Relaxed surfaces of PdAl3 (P21/m)

Miller indices refer to the conventional cell with roughly a = 3.4 Å, b = 8.2 Å, c = 4.9 Å, beta = 107.9°. A slab's termination, or an adsorbate's site, needn't be the most stable one. Unless it was free, the lattice is the bulk crystal's, which may come from another functional.

A (120) slab (30 Al and 10 Pd atoms), relaxed in r2SCAN:
40
Lattice="4.9561 0 0 1.9425 10.2816 0 0 0 25.2333" pbc="T T F"
Al 4.139 0.772 7.371
Pd 4.771 8.885 7.407
Al 5.119 6.374 7.458
Al 2.26 8.389 7.686
Al 5.493 3.352 7.8
Al 2.594 5.339 7.811
Al 1.631 0.73 8.146
Pd 3.033 2.899 8.426
Pd 3.741 7.179 9.602
Al 5.216 9.326 9.748
Al 4.198 4.67 9.964
Al 4.596 1.6 10.094
Al 1.294 6.664 10.143
Al 1.637 3.716 10.386
Al 2.653 9.302 10.707
Pd 2.123 1.196 10.785
Pd 2.803 5.454 11.989
Al 4.256 7.587 12.106
Al 3.281 2.93 12.446
Al 5.578 10.187 12.52
Al 5.305 4.982 12.714
Al 0.704 1.958 12.787
Al 1.671 7.582 13.127
Pd 3.124 9.715 13.244
Pd 1.862 3.692 14.448
Al 3.274 5.867 14.527
Al 2.347 1.172 14.848
Al 4.345 3.288 15.14
Al 4.634 8.505 15.09
Al 4.743 0.217 15.269
Al 5.667 5.843 15.485
Pd 2.186 7.99 15.631
Pd 0.952 1.989 16.808
Al 2.354 4.158 17.087
Al 3.448 1.535 17.434
Al 3.333 9.83 17.423
Al 3.667 6.78 17.547
Pd 6.113 6.284 17.826
Al 5.765 8.795 17.775
Al 4.802 4.115 17.862

A (110) slab (24 Al and 8 Pd atoms), relaxed in r2SCAN with the first 13 atoms held:
32
Lattice="4.9561 0 0 0.9712 8.8307 0 0 0 25.4201" pbc="T T F"
Pd 2.134 1.701 10.805
Pd 2.822 6.083 10.897
Al 1.681 8.432 11.341
Al 5.317 5.786 11.707
Al 3.275 3.781 11.984
Al 0.71 2.956 12.571
Al 3.624 0.952 12.849
Al 3.275 7.136 13.215
Pd 1.162 0.654 13.659
Pd 1.851 5.036 13.751
Al 5.666 7.386 14.195
Al 4.346 4.739 14.561
Al 2.304 2.734 14.839
Al 0.53 2.814 7.472
Al 4.115 0.376 7.649
Pd 3.012 2.654 8.112
Pd 3.794 7.164 8.308
Al 1.61 0.523 8.459
Al 1.279 6.825 8.77
Al 4.181 4.789 8.931
Al 1.643 4.047 9.741
Al 4.591 1.99 10.078
Al 4.245 8.199 10.451
Al 4.707 1.95 15.412
Al 3.657 8.675 15.83
Al 2.358 6.153 16.146
Pd 1.183 8.47 16.428
Pd 0.941 4.027 16.567
Al 4.806 6.357 17.021
Al 3.428 3.804 17.219
Al 1.494 1.72 17.628
Al 3.941 1.05 18.119
